Relaxed surfaces of CeCoB4 (Cmmm)

Miller indices refer to the conventional cell with roughly a = 7.2 Å, b = 9.4 Å, c = 3.5 Å. A slab's termination, or an adsorbate's site, needn't be the most stable one. Unless it was free, the lattice is the bulk crystal's, which may come from another functional.

A (131) slab (80 B, 20 Ce and 20 Co atoms), relaxed in r2SCAN:
120
Lattice="9.1742 0 0 1.9921 11.7793 0 0 0 25.6044" pbc="T T F"
B 8.426 1.919 8.022
Ce 2.006 2.289 7.957
B 8.559 3.542 7.979
B 4.835 7.808 8.022
Ce 7.589 8.178 7.957
B 4.968 9.432 7.979
B 4.532 3.509 8.157
B 10.115 9.399 8.157
B 3.916 0.344 8.321
Co 6.616 2.969 8.304
B 9.499 6.233 8.321
Co 3.025 8.858 8.304
Ce 3.063 5.875 8.414
Ce 8.646 11.764 8.414
B 4.669 1.897 8.607
B 5.48 4.794 8.633
B 10.252 7.786 8.607
B 1.888 10.684 8.633
B 9.749 4.61 8.684
B 6.158 10.5 8.684
Co 7.645 5.261 8.83
Co 4.054 11.151 8.83
B 9.233 0.588 8.87
B 5.642 6.478 8.87
B 5.795 2.196 10.042
B 2.204 8.085 10.042
B 6.084 3.937 10.082
B 1.718 4.028 10.07
B 2.493 9.827 10.082
B 7.301 9.917 10.07
Co 3.868 3.373 10.24
Co 9.451 9.263 10.24
B 1.24 0.789 10.251
B 6.824 6.678 10.251
Ce 8.505 2.743 10.451
Ce 4.914 8.633 10.451
B 1.995 2.412 10.807
B 7.578 8.302 10.807
Ce 3.904 0.443 10.855
Co 4.932 5.694 10.947
Ce 9.488 6.333 10.855
Co 10.515 11.583 10.947
B 7.07 5.044 11.011
B 2.676 5.144 10.987
B 3.479 10.933 11.011
B 8.259 11.034 10.987
B 6.565 0.953 11.117
B 2.974 6.843 11.117
B 3.139 2.657 12.215
B 3.494 4.349 12.238
B 8.723 8.546 12.215
B 9.077 10.239 12.238
Co 1.213 3.853 12.401
B 8.161 4.536 12.433
Co 6.797 9.743 12.401
B 4.57 10.425 12.433
B 7.718 1.176 12.489
B 4.127 7.065 12.489
Ce 5.824 3.157 12.575
Ce 2.233 9.047 12.575
Ce 1.216 0.935 13.029
Ce 6.799 6.824 13.029
B 8.496 2.916 13.116
B 4.905 8.806 13.116
Co 5.826 0.239 13.203
B 4.462 5.446 13.171
Co 2.235 6.129 13.203
B 10.045 11.335 13.171
B 3.9 1.435 13.39
B 9.129 5.633 13.367
B 9.484 7.325 13.39
B 5.538 11.522 13.367
B 9.649 3.139 14.488
B 6.058 9.028 14.488
B 9.947 4.838 14.617
B 5.553 4.938 14.593
B 6.356 10.727 14.617
B 1.962 10.827 14.593
Ce 3.136 3.649 14.749
Co 7.691 4.288 14.657
Ce 8.719 9.538 14.749
Co 4.1 10.177 14.657
B 5.045 1.679 14.797
B 1.454 7.569 14.797
Ce 7.709 1.349 15.153
Ce 4.118 7.238 15.153
Co 3.172 0.719 15.364
B 5.799 3.303 15.353
Co 8.755 6.608 15.364
B 2.208 9.193 15.353
B 5.322 0.064 15.535
B 0.956 0.155 15.523
B 1.731 5.954 15.535
B 6.539 6.044 15.523
B 1.245 1.896 15.563
B 6.828 7.786 15.563
B 6.981 3.504 16.734
B 3.39 9.393 16.734
Co 4.978 4.72 16.774
Co 10.562 10.61 16.774
B 2.874 5.371 16.921
B 8.457 11.261 16.921
B 2.371 2.195 16.997
B 7.143 5.188 16.971
B 7.954 8.085 16.997
B 3.552 11.077 16.971
Ce 9.56 4.107 17.19
Ce 5.969 9.996 17.19
Co 0.424 1.123 17.301
B 3.124 3.748 17.284
Co 6.007 7.013 17.301
B 8.707 9.638 17.284
B 2.508 0.582 17.447
B 8.091 6.472 17.447
B 7.655 0.55 17.625
Ce 5.034 1.803 17.647
B 7.788 2.173 17.583
B 4.064 6.44 17.625
Ce 1.443 7.693 17.647
B 4.197 8.063 17.583

A (221) slab (80 B, 20 Ce and 20 Co atoms), relaxed in r2SCAN:
120
Lattice="9.1742 0 0 -1.8667 11.751 0 0 0 25.6413" pbc="T T F"
Ce 1.253 2.478 7.925
Ce 0.32 8.354 7.925
B 7.965 1.21 7.977
B 7.724 2.806 8.01
B 7.031 7.086 7.977
B 6.791 8.681 8.01
B 3.502 1.242 8.219
B 2.568 7.117 8.219
Co 5.932 1.692 8.3
B 3.142 4.298 8.344
Co 4.999 7.567 8.3
B 2.209 10.173 8.344
Ce 5.885 4.711 8.377
Ce 4.952 10.587 8.377
B 3.873 2.799 8.667
B 3.486 5.868 8.73
B 2.94 8.675 8.667
B 2.553 11.744 8.73
B 9.145 0.107 8.782
Co 1.36 5.409 8.777
B 8.211 5.982 8.783
Co 0.427 11.285 8.777
B -0.666 4.227 8.856
B -1.599 10.102 8.856
B 5.064 2.498 10.037
B 4.131 8.373 10.038
B 5.371 0.698 10.068
B 0.961 0.815 10.056
B 4.438 6.573 10.068
B 0.027 6.691 10.057
B 0.526 3.931 10.216
B -0.407 9.807 10.216
Co 3.224 1.324 10.339
Co 2.291 7.199 10.339
Ce 7.779 2.017 10.443
Ce 6.845 7.892 10.443
B 1.265 2.351 10.809
Co 7.748 4.982 10.847
B 0.331 8.226 10.809
Co 6.814 10.858 10.847
Ce 3.183 4.278 10.875
Ce 2.25 10.154 10.875
B 0.817 5.484 10.961
B -0.116 11.359 10.961
B 5.845 3.814 11.143
B 5.541 5.573 11.122
B 4.911 9.689 11.143
B 4.608 11.448 11.122
B 2.399 2.053 12.214
B 1.465 7.929 12.214
B 2.705 0.292 12.253
B 1.772 6.168 12.253
B 7.412 0.381 12.423
B 6.478 6.257 12.423
Co 0.5 0.89 12.518
B 7.007 3.524 12.51
Co -0.433 6.766 12.518
B 6.073 9.399 12.51
Ce 5.081 1.6 12.632
Ce 4.147 7.475 12.632
Ce 0.502 3.854 13.01
Ce -0.431 9.729 13.01
B 7.751 1.929 13.132
Co 5.083 4.563 13.123
B 6.817 7.805 13.132
Co 4.149 10.438 13.123
B 7.346 5.072 13.218
B 6.412 10.947 13.218
B 3.185 3.4 13.427
B 2.878 5.161 13.388
B 2.251 9.276 13.427
B 1.945 11.036 13.388
B 8.913 1.64 14.498
B -0.891 5.756 14.519
B 7.979 7.515 14.498
B -1.825 11.632 14.519
B 3.833 5.845 14.68
B 2.899 11.721 14.68
Co 7.01 0.471 14.794
Ce 2.4 1.175 14.767
B 4.318 3.102 14.832
Co 6.076 6.346 14.794
Ce 1.467 7.05 14.767
B 3.385 8.978 14.832
Ce 6.979 3.437 15.198
Ce 6.045 9.312 15.198
Co 2.359 4.13 15.302
Co 1.425 10.005 15.302
B 5.057 1.522 15.425
B 4.123 7.398 15.425
B 0.519 2.956 15.604
B 4.622 4.638 15.585
B 0.212 4.756 15.573
B -0.414 8.831 15.604
B 3.689 10.513 15.585
B -0.721 10.631 15.573
B 6.249 1.227 16.785
B 5.315 7.102 16.785
Co 4.223 0.044 16.865
B 5.613 5.347 16.859
B 1.164 5.461 16.911
Co 3.289 5.919 16.865
B 4.679 11.222 16.859
B 0.23 11.336 16.911
B 1.71 2.654 16.975
B 0.777 8.53 16.974
Ce 8.873 0.742 17.264
B 2.441 1.155 17.297
Co -0.349 3.761 17.341
Ce 7.939 6.617 17.264
B 1.508 7.031 17.297
Co -1.282 9.637 17.341
B 2.081 4.211 17.423
B 1.148 10.087 17.423
B 7.033 2.648 17.631
B 6.1 8.523 17.631
Ce 4.33 2.975 17.716
B 6.793 4.243 17.664
Ce 3.397 8.851 17.716
B 5.86 10.119 17.664

A (111) slab (64 B, 16 Ce and 16 Co atoms), relaxed in r2SCAN:
96
Lattice="6.8987 0 0 -2.4824 11.6365 0 0 0 27.1283" pbc="T T F"
B 3.161 1.89 7.863
B 1.92 7.708 7.863
B 2.667 0.364 8.005
Ce 0.189 2.152 8.018
B 1.425 6.182 8.005
Ce -1.053 7.97 8.018
B 4.329 0.867 8.753
B 4.246 2.619 8.781
Co -0.153 5.23 8.786
B 3.088 6.685 8.753
B 3.005 8.437 8.781
Co -1.394 11.048 8.786
B 5.128 4 9.418
B 4.657 5.747 9.391
B 3.887 9.818 9.418
B 3.416 11.566 9.391
Co 2.473 1.332 9.848
Ce 2.448 4.332 9.786
Co 1.232 7.15 9.848
Ce 1.207 10.15 9.786
B 0.295 0.753 10.276
B -0.946 6.571 10.276
B -0.212 3.829 10.361
B -1.453 9.647 10.361
B 0.769 2.36 10.745
B -0.472 8.178 10.745
B 0.217 5.461 10.873
B -1.024 11.279 10.873
Ce 5.012 1.863 11.169
Ce 3.77 7.682 11.169
Co 4.956 4.852 11.504
Co 3.715 10.67 11.504
B 2.737 0.421 11.735
B 2.314 2.22 11.719
B 1.496 6.239 11.735
B 1.072 8.038 11.719
B 3.331 3.625 12.443
B 2.928 5.369 12.433
B 2.089 9.443 12.443
B 1.687 11.188 12.433
Co 0.689 0.968 12.628
Co -0.552 6.786 12.628
Ce 0.67 3.954 12.957
Ce -0.571 9.772 12.957
B 5.443 0.363 13.296
B 4.201 6.181 13.296
B 4.895 3.473 13.357
B 3.654 9.291 13.357
B 5.894 1.968 13.771
B 5.347 5.078 13.832
B 4.652 7.786 13.771
B 4.105 10.897 13.832
Ce 3.22 1.487 14.171
Ce 1.979 7.306 14.171
Co 3.201 4.474 14.501
Co 1.96 10.292 14.501
B 0.962 0.072 14.696
B 0.56 1.816 14.685
B -0.279 5.89 14.696
B -0.681 7.634 14.685
B 1.577 3.221 15.41
B 1.153 5.02 15.393
B 0.336 9.04 15.41
B -0.088 10.839 15.393
Co 5.833 0.59 15.624
Co 4.592 6.408 15.624
Ce 5.777 3.578 15.959
Ce 4.536 9.396 15.959
B 2.432 5.799 16.255
B 1.191 11.617 16.255
B 3.121 3.082 16.383
B 1.88 8.9 16.383
B 4.102 1.613 16.768
B 2.861 7.431 16.768
B 3.596 4.688 16.852
B 2.354 10.506 16.852
Ce 1.442 1.11 17.343
Co 1.417 4.109 17.281
Ce 0.201 6.928 17.343
Co 0.176 9.927 17.281
B 5.661 1.441 17.71
B 4.891 5.512 17.738
B 4.42 7.259 17.71
B 3.65 11.33 17.738
Co 4.043 0.211 18.343
B -0.355 2.822 18.347
Co 2.802 6.029 18.343
B -1.597 8.641 18.347
B -0.439 4.574 18.375
B -1.68 10.393 18.375
Ce 3.702 3.29 19.11
B 1.224 5.077 19.123
Ce 2.461 9.108 19.11
B -0.017 10.896 19.123
B 0.73 3.552 19.265
B -0.512 9.37 19.265

A (201) slab (80 B, 20 Ce and 20 Co atoms), relaxed in r2SCAN:
120
Lattice="6.8987 0 0 1.052 13.756 0 0 0 28.2187" pbc="T T F"
B 0.979 0.927 8.276
B 1.505 7.805 8.276
Co 6.729 6.252 8.491
Co 7.255 13.13 8.491
B 5.19 4.798 8.625
B 5.716 11.676 8.625
Ce 5.125 1.996 8.776
Ce 2.409 4.935 8.774
Ce 5.651 8.874 8.776
Ce 2.935 11.813 8.774
B 2.606 0.561 8.984
B 0.749 2.557 8.99
B 3.132 7.439 8.984
B 1.275 9.435 8.99
B 6.658 4.094 9.222
B 4.584 6.322 9.213
B 7.184 10.972 9.222
B 5.11 13.2 9.213
B 2.29 2.123 9.686
B 2.816 9.001 9.686
Co 0.718 0.661 10.199
Co 1.244 7.539 10.199
B 7.083 5.385 10.363
B 5.908 6.644 10.366
B 7.609 12.263 10.363
B 6.434 13.522 10.366
Co 4.967 4.611 10.731
Co 5.493 11.489 10.731
B 3.359 3.109 10.914
B 3.885 9.987 10.913
B 5.885 1.053 11.425
B 1.498 5.79 11.43
B 6.411 7.931 11.425
B 2.024 12.668 11.43
Ce 3.213 0.463 11.57
Ce 0.708 3.169 11.568
Ce 3.739 7.341 11.57
Ce 1.234 10.047 11.568
B 4.902 2.576 11.659
B 2.943 4.69 11.666
B 5.428 9.454 11.659
B 3.469 11.568 11.666
B 0.527 0.485 12.259
B 1.053 7.363 12.259
Co 6.35 5.88 12.506
Co 6.876 12.758 12.506
B 5.344 3.807 12.815
B 4.204 5.041 12.819
B 5.87 10.685 12.815
B 4.73 11.919 12.819
Co 3.211 2.977 13.188
Co 3.737 9.855 13.188
B 1.559 1.445 13.55
B 2.085 8.323 13.55
B 6.608 4.158 13.959
B 4.645 6.277 13.961
B 7.134 11.036 13.959
B 5.171 13.155 13.961
Ce 5.782 1.56 14.108
Ce 1.997 5.646 14.111
Ce 6.308 8.438 14.108
Ce 2.523 12.524 14.111
B 3.134 0.929 14.258
B 1.171 3.049 14.26
B 3.66 7.807 14.258
B 1.697 9.927 14.26
B 6.221 5.762 14.669
B 6.747 12.64 14.669
Co 4.568 4.23 15.03
Co 5.094 11.108 15.03
B 3.576 2.166 15.4
B 2.435 3.4 15.403
B 4.102 9.044 15.4
B 2.961 10.278 15.403
Co 1.43 1.326 15.712
Co 1.956 8.204 15.712
B 7.253 6.722 15.96
B 7.779 13.6 15.96
B 4.837 2.517 16.553
B 2.877 4.63 16.56
Ce 4.567 6.743 16.649
B 5.363 9.395 16.553
B 3.403 11.508 16.56
Ce 5.093 13.621 16.649
Ce 7.072 4.038 16.651
Ce 7.597 10.916 16.651
B 6.281 1.417 16.789
B 1.894 6.153 16.794
B 6.807 8.295 16.789
B 2.42 13.031 16.794
B 4.42 4.098 17.304
B 4.946 10.976 17.304
Co 2.812 2.596 17.487
Co 3.338 9.474 17.487
B 1.872 0.563 17.853
B 0.697 1.822 17.855
B 2.398 7.441 17.853
B 1.223 8.7 17.855
Co 7.061 6.545 18.019
Co 7.587 13.423 18.019
B 5.488 5.082 18.53
B 6.014 11.96 18.53
B 3.195 0.885 19.005
B 1.122 3.113 18.997
B 3.721 7.763 19.005
B 1.648 9.991 18.997
B 7.029 4.652 19.229
B 5.175 6.644 19.234
B 7.554 11.53 19.229
B 5.701 13.522 19.234
Ce 5.371 2.271 19.445
Ce 2.654 5.211 19.442
Ce 5.897 9.149 19.445
Ce 3.18 12.089 19.442
B 2.59 2.408 19.593
B 3.116 9.286 19.593
Co 1.051 0.955 19.728
Co 1.577 7.833 19.728
B 6.807 6.286 19.944
B 7.333 13.164 19.944
